Relaxed structures from a DFT study of these cases:
- solid SiH4; molecular crystal, 4 formula units per primitive cell, hypothetical packing copied from the Ge analogue
- gaseous SiH4; 4 formula units per primitive cell, hypothetical packing copied from the Ge analogue

They can include metastable forms, forms that only their symmetry keeps from distorting, and reference structures, such as a clean host or a free molecule. Many lattices were held, and may come from another functional.

The crystal (SiH4), relaxed in rev-vdW-DF2 with the lattice free:
{"group": "P2_1", "cell": {"a": 4.525, "b": 7.983, "c": 7.201, "beta": 91.87}, "sites": [["H", "2a", 0.0698, 0.0741, 0.6747], ["H", "2a", 0.0966, 0.1925, 0.3635], ["H", "2a", 0.2297, 0.9968, 0.0545], ["H", "2a", 0.2314, 0.6969, 0.9944], ["H", "2a", 0.2586, 0.8021, 0.4205], ["H", "2a", 0.3293, 0.3315, 0.8688], ["H", "2a", 0.3299, 0.5242, 0.5542], ["H", "2a", 0.4731, 0.3828, 0.1929], ["Si", "2a", 0.1049, 0.6476, 0.4844], ["Si", "2a", 0.4153, 0.8523, 0.9971]]}
